Relaxed surfaces of La4Ir2Te (R-3m)

Miller indices refer to the conventional cell with roughly a = 4.3 Å, c = 42.2 Å. A slab's termination, or an adsorbate's site, needn't be the most stable one. Unless it was free, the lattice is the bulk crystal's, which may come from another functional.

A (0001) slab (2 Ir, 4 La and 1 Te atoms), relaxed in RPBE:
7
Lattice="4.2718 0 0 -2.1359 3.6995 0 0 0 26.2443" pbc="T T F"
La 0 0 7.738
Ir 0 2.466 9.151
La 2.136 1.233 10.854
Te 0 0 13.122
La 0 2.466 15.39
Ir 2.136 1.233 17.094
La 0 0 18.506

A (0001) slab with H added as an adsorbate (1 H, 6 Ir, 12 La and 3 Te atoms), relaxed in RPBE with the first 12 atoms held:
22
Lattice="0 7.3989 0 -6.4076 3.6995 0 0 0 26.2443" pbc="T T F"
La 0 0 6.488
La -2.136 3.699 6.488
La -4.272 7.399 6.488
Ir -4.272 2.466 7.901
Ir 0 2.466 7.901
Ir -2.136 6.166 7.901
La -2.136 1.233 9.604
La -4.272 4.933 9.604
La 0 4.933 9.604
Te 0 0 11.872
Te -2.136 3.699 11.872
Te -4.272 7.399 11.872
La -4.272 2.466 14.142
La 0 2.466 14.142
La -2.136 6.166 14.148
Ir -2.137 1.255 15.836
Ir -4.291 4.922 15.836
Ir -6.39 8.622 15.835
La -2.138 3.887 17.311
La -4.113 7.307 17.31
La -0.163 7.307 17.311
H -2.138 6.167 18.504

A (0001) slab with H added as an adsorbate (1 H, 6 Ir, 12 La and 3 Te atoms), relaxed in RPBE with the first 12 atoms held:
22
Lattice="0 7.3989 0 -6.4076 3.6995 0 0 0 26.2443" pbc="T T F"
La 0 0 6.488
La -2.136 3.699 6.488
La -4.272 7.399 6.488
Ir -4.272 2.466 7.901
Ir 0 2.466 7.901
Ir -2.136 6.166 7.901
La -2.136 1.233 9.604
La -4.272 4.933 9.604
La 0 4.933 9.604
Te 0 0 11.872
Te -2.136 3.699 11.872
Te -4.272 7.399 11.872
La -4.24 2.448 14.143
La -0.032 2.448 14.143
La -2.136 6.202 14.143
Ir -4.272 4.933 15.839
Ir 0 4.933 15.839
Ir -2.136 1.233 15.948
La -6.347 3.664 17.3
La -2.136 3.77 17.3
La -4.333 7.364 17.3
H -2.136 1.233 17.742

A (0001) slab with CO added as an adsorbate (1 C, 6 Ir, 12 La, 1 O and 3 Te atoms), relaxed in RPBE with the first 12 atoms held:
23
Lattice="0 7.3989 0 -6.4076 3.6995 0 0 0 26.2443" pbc="T T F"
La 0 0 6.488
La -2.136 3.699 6.488
La -4.272 7.399 6.488
Ir -4.272 2.466 7.901
Ir 0 2.466 7.901
Ir -2.136 6.166 7.901
La -2.136 1.233 9.604
La -4.272 4.933 9.604
La 0 4.933 9.604
Te 0 0 11.872
Te -2.136 3.699 11.872
Te -4.272 7.399 11.872
La -4.279 2.473 14.144
La -0.01 2.469 14.144
La -2.128 6.161 14.163
Ir -4.292 4.954 15.817
Ir -2.165 8.639 15.817
Ir -0.018 4.943 15.941
La -0.069 0.108 17.317
La -2.264 3.705 17.317
La -4.22 7.369 17.393
C -6.282 8.56 18.062
O -0.842 5.419 18.729

A (0001) slab with CO added as an adsorbate (1 C, 6 Ir, 12 La, 1 O and 3 Te atoms), relaxed in RPBE with the first 12 atoms held:
23
Lattice="0 7.3989 0 -6.4076 3.6995 0 0 0 26.2443" pbc="T T F"
La 0 0 6.488
La -2.136 3.699 6.488
La -4.272 7.399 6.488
Ir -4.272 2.466 7.901
Ir 0 2.466 7.901
Ir -2.136 6.166 7.901
La -2.136 1.233 9.604
La -4.272 4.933 9.604
La 0 4.933 9.604
Te 0 0 11.872
Te -2.136 3.699 11.872
Te -4.272 7.399 11.872
La -4.277 2.478 14.144
La -6.4 6.155 14.144
La -2.141 6.163 14.125
Ir -2.135 1.262 15.826
Ir -4.29 4.922 15.847
Ir -6.382 8.618 15.826
La -2.128 3.814 17.249
La -4.169 7.348 17.249
La -0.183 7.293 17.335
C -1.924 6.288 19.291
O -2.239 6.106 20.416

A (0001) slab with N added as an adsorbate (6 Ir, 12 La, 1 N and 3 Te atoms), relaxed in RPBE with the first 12 atoms held:
22
Lattice="0 7.3989 0 -6.4076 3.6995 0 0 0 26.2443" pbc="T T F"
La 0 0 6.488
La -2.136 3.699 6.488
La -4.272 7.399 6.488
Ir -4.272 2.466 7.901
Ir 0 2.466 7.901
Ir -2.136 6.166 7.901
La -2.136 1.233 9.604
La -4.272 4.933 9.604
La 0 4.933 9.604
Te 0 0 11.872
Te -2.136 3.699 11.872
Te -4.272 7.399 11.872
La -4.271 2.467 14.136
La 0.001 2.466 14.136
La -2.136 6.166 14.178
Ir -2.135 1.32 15.778
Ir -4.346 4.89 15.778
Ir -6.332 8.589 15.778
La -2.135 4.031 17.424
La -3.985 7.234 17.424
La -0.286 7.234 17.424
N -2.135 6.166 18.242

A (0001) slab with N added as an adsorbate (6 Ir, 12 La, 1 N and 3 Te atoms), relaxed in RPBE with the first 12 atoms held:
22
Lattice="0 7.3989 0 -6.4076 3.6995 0 0 0 26.2443" pbc="T T F"
La 0 0 6.488
La -2.136 3.699 6.488
La -4.272 7.399 6.488
Ir -4.272 2.466 7.901
Ir 0 2.466 7.901
Ir -2.136 6.166 7.901
La -2.136 1.233 9.604
La -4.272 4.933 9.604
La 0 4.933 9.604
Te 0 0 11.872
Te -2.136 3.699 11.872
Te -4.272 7.399 11.872
La 0 2.445 14.159
La -4.253 2.477 14.159
La -2.155 6.176 14.159
Ir 0 4.933 15.632
Ir -2.136 1.234 15.925
Ir -4.272 4.933 15.925
La -1.978 3.791 17.417
La 0 7.216 17.417
La -4.429 7.491 17.417
N 0 4.93 18.017

A (0001) slab (6 Ir, 12 La and 3 Te atoms), relaxed in RPBE with the first 12 atoms held:
21
Lattice="0 7.3989 0 -6.4076 3.6995 0 0 0 26.2443" pbc="T T F"
La 0 0 6.488
La -2.136 3.699 6.488
La -4.272 7.399 6.488
Ir -4.272 2.466 7.901
Ir 0 2.466 7.901
Ir -2.136 6.166 7.901
La -2.136 1.233 9.604
La -4.272 4.933 9.604
La 0 4.933 9.604
Te 0 0 11.872
Te -2.136 3.699 11.872
Te -4.272 7.399 11.872
La -4.272 2.466 14.14
La 0 2.466 14.14
La -2.136 6.166 14.14
Ir -2.136 1.233 15.843
Ir -4.272 4.933 15.843
Ir 0 4.933 15.843
La 0 0 17.259
La -2.136 3.699 17.259
La -4.272 7.399 17.259

A (0001) slab with O added as an adsorbate (6 Ir, 12 La, 1 O and 3 Te atoms), relaxed in RPBE with the first 12 atoms held:
22
Lattice="0 7.3989 0 -6.4076 3.6995 0 0 0 26.2443" pbc="T T F"
La 0 0 6.488
La -2.136 3.699 6.488
La -4.272 7.399 6.488
Ir -4.272 2.466 7.901
Ir 0 2.466 7.901
Ir -2.136 6.166 7.901
La -2.136 1.233 9.604
La -4.272 4.933 9.604
La 0 4.933 9.604
Te 0 0 11.872
Te -2.136 3.699 11.872
Te -4.272 7.399 11.872
La -4.272 2.466 14.143
La -2.136 6.166 14.143
La 0 2.466 14.171
Ir -4.227 4.907 15.813
Ir 0 4.984 15.813
Ir -2.18 8.606 15.813
La 0 0.306 17.398
La -1.871 3.546 17.398
La -4.537 7.246 17.398
O 0 2.466 18.309

A (0001) slab (2 Ir, 4 La and 1 Te atoms), relaxed in RPBE:
7
Lattice="4.2632 0 0 -2.1316 3.692 0 0 0 26.2438" pbc="T T F"
La 0 0 7.728
Ir 0 2.461 9.145
La 2.132 1.231 10.851
Te 0 0 13.122
La 0 2.461 15.393
Ir 2.132 1.231 17.099
La 0 0 18.516

A (0001) slab with H added as an adsorbate (1 H, 6 Ir, 12 La and 3 Te atoms), relaxed in RPBE with the first 12 atoms held:
22
Lattice="0 7.3841 0 -6.3948 3.692 0 0 0 26.2438" pbc="T T F"
La 0 0 6.478
La -2.132 3.692 6.478
La -4.263 7.384 6.478
Ir -4.263 2.461 7.895
Ir 0 2.461 7.895
Ir -2.132 6.153 7.895
La -2.132 1.231 9.601
La -4.263 4.923 9.601
La 0 4.923 9.601
Te 0 0 11.872
Te -2.132 3.692 11.872
Te -4.263 7.384 11.872
La -4.263 2.461 14.144
La 0 2.461 14.144
La -2.132 6.153 14.153
Ir -2.132 1.252 15.842
Ir -4.282 4.912 15.842
Ir -6.376 8.604 15.842
La -2.133 3.876 17.321
La -4.107 7.294 17.321
La -0.161 7.293 17.321
H -2.133 6.154 18.517

A (0001) slab with H added as an adsorbate (1 H, 6 Ir, 12 La and 3 Te atoms), relaxed in RPBE with the first 12 atoms held:
22
Lattice="0 7.3841 0 -6.3948 3.692 0 0 0 26.2438" pbc="T T F"
La 0 0 6.478
La -2.132 3.692 6.478
La -4.263 7.384 6.478
Ir -4.263 2.461 7.895
Ir 0 2.461 7.895
Ir -2.132 6.153 7.895
La -2.132 1.231 9.601
La -4.263 4.923 9.601
La 0 4.923 9.601
Te 0 0 11.872
Te -2.132 3.692 11.872
Te -4.263 7.384 11.872
La -4.232 2.443 14.145
La -0.031 2.443 14.145
La -2.132 6.189 14.145
Ir -4.263 4.923 15.845
Ir 0 4.923 15.845
Ir -2.132 1.231 15.952
La -6.334 3.657 17.311
La -2.132 3.762 17.311
La -4.324 7.349 17.311
H -2.132 1.231 17.749

A (0001) slab with CO added as an adsorbate (1 C, 6 Ir, 12 La, 1 O and 3 Te atoms), relaxed in RPBE with the first 12 atoms held:
23
Lattice="0 7.3841 0 -6.3948 3.692 0 0 0 26.2438" pbc="T T F"
La 0 0 6.478
La -2.132 3.692 6.478
La -4.263 7.384 6.478
Ir -4.263 2.461 7.895
Ir 0 2.461 7.895
Ir -2.132 6.153 7.895
La -2.132 1.231 9.601
La -4.263 4.923 9.601
La 0 4.923 9.601
Te 0 0 11.872
Te -2.132 3.692 11.872
Te -4.263 7.384 11.872
La -0.01 2.466 14.148
La -2.14 6.16 14.148
La -4.255 2.457 14.165
Ir -4.292 4.929 15.822
Ir -0.02 4.945 15.822
Ir -2.148 1.24 15.944
La -2.2 3.799 17.327
La -4.391 7.39 17.327
La -6.343 3.662 17.406
C -2.006 1.158 18.073
O -2.977 1.719 18.737

A (0001) slab with CO added as an adsorbate (1 C, 6 Ir, 12 La, 1 O and 3 Te atoms), relaxed in RPBE with the first 12 atoms held:
23
Lattice="0 7.3841 0 -6.3948 3.692 0 0 0 26.2438" pbc="T T F"
La 0 0 6.478
La -2.132 3.692 6.478
La -4.263 7.384 6.478
Ir -4.263 2.461 7.895
Ir 0 2.461 7.895
Ir -2.132 6.153 7.895
La -2.132 1.231 9.601
La -4.263 4.923 9.601
La 0 4.923 9.601
Te 0 0 11.872
Te -2.132 3.692 11.872
Te -4.263 7.384 11.872
La 0 2.465 14.129
La -2.12 6.152 14.145
La -4.274 9.844 14.145
Ir -4.238 4.906 15.835
Ir 0 4.944 15.845
Ir -2.157 8.598 15.835
La 0 0.206 17.344
La -2.035 3.628 17.26
La -4.36 7.321 17.259
C -0.001 2.22 19.313
O -0.003 2.566 20.442

A (0001) slab with N added as an adsorbate (6 Ir, 12 La, 1 N and 3 Te atoms), relaxed in RPBE with the first 12 atoms held:
22
Lattice="0 7.3841 0 -6.3948 3.692 0 0 0 26.2438" pbc="T T F"
La 0 0 6.478
La -2.132 3.692 6.478
La -4.263 7.384 6.478
Ir -4.263 2.461 7.895
Ir 0 2.461 7.895
Ir -2.132 6.153 7.895
La -2.132 1.231 9.601
La -4.263 4.923 9.601
La 0 4.923 9.601
Te 0 0 11.872
Te -2.132 3.692 11.872
Te -4.263 7.384 11.872
La -4.263 2.462 14.138
La -2.132 6.154 14.138
La 0 2.461 14.183
Ir -4.188 4.879 15.785
Ir 0 5.01 15.786
Ir -2.207 8.571 15.785
La 0 0.328 17.435
La -1.847 3.529 17.435
La -4.548 7.221 17.435
N 0 2.462 18.257

A (0001) slab with N added as an adsorbate (6 Ir, 12 La, 1 N and 3 Te atoms), relaxed in RPBE with the first 12 atoms held:
22
Lattice="0 7.3841 0 -6.3948 3.692 0 0 0 26.2438" pbc="T T F"
La 0 0 6.478
La -2.132 3.692 6.478
La -4.263 7.384 6.478
Ir -4.263 2.461 7.895
Ir 0 2.461 7.895
Ir -2.132 6.153 7.895
La -2.132 1.231 9.601
La -4.263 4.923 9.601
La 0 4.923 9.601
Te 0 0 11.872
Te -2.132 3.692 11.872
Te -4.263 7.384 11.872
La -0.02 2.473 14.163
La -2.112 6.165 14.162
La -4.263 9.823 14.163
Ir -4.263 4.923 15.636
Ir -2.131 1.23 15.933
Ir 0 4.923 15.933
La -6.239 3.782 17.43
La -2.286 3.783 17.43
La -4.262 7.205 17.43
N -4.264 4.922 18.02

A (0001) slab (6 Ir, 12 La and 3 Te atoms), relaxed in RPBE with the first 12 atoms held:
21
Lattice="0 7.3841 0 -6.3948 3.692 0 0 0 26.2438" pbc="T T F"
La 0 0 6.478
La -2.132 3.692 6.478
La -4.263 7.384 6.478
Ir -4.263 2.461 7.895
Ir 0 2.461 7.895
Ir -2.132 6.153 7.895
La -2.132 1.231 9.601
La -4.263 4.923 9.601
La 0 4.923 9.601
Te 0 0 11.872
Te -2.132 3.692 11.872
Te -4.263 7.384 11.872
La -4.263 2.461 14.142
La 0 2.461 14.143
La -2.132 6.153 14.142
Ir -2.132 1.231 15.849
Ir -4.263 4.923 15.849
Ir 0 4.923 15.849
La 0 0 17.27
La -2.131 3.692 17.27
La -4.263 7.384 17.27

A (0001) slab with O added as an adsorbate (6 Ir, 12 La, 1 O and 3 Te atoms), relaxed in RPBE with the first 12 atoms held:
22
Lattice="0 7.3841 0 -6.3948 3.692 0 0 0 26.2438" pbc="T T F"
La 0 0 6.478
La -2.132 3.692 6.478
La -4.263 7.384 6.478
Ir -4.263 2.461 7.895
Ir 0 2.461 7.895
Ir -2.132 6.153 7.895
La -2.132 1.231 9.601
La -4.263 4.923 9.601
La 0 4.923 9.601
Te 0 0 11.872
Te -2.132 3.692 11.872
Te -4.263 7.384 11.872
La -4.263 2.462 14.144
La -2.132 6.154 14.144
La 0 2.461 14.178
Ir -4.216 4.896 15.819
Ir 0 4.978 15.819
Ir -2.179 8.588 15.819
La 0 0.304 17.408
La -1.868 3.541 17.408
La -4.526 7.233 17.408
O 0 2.462 18.323
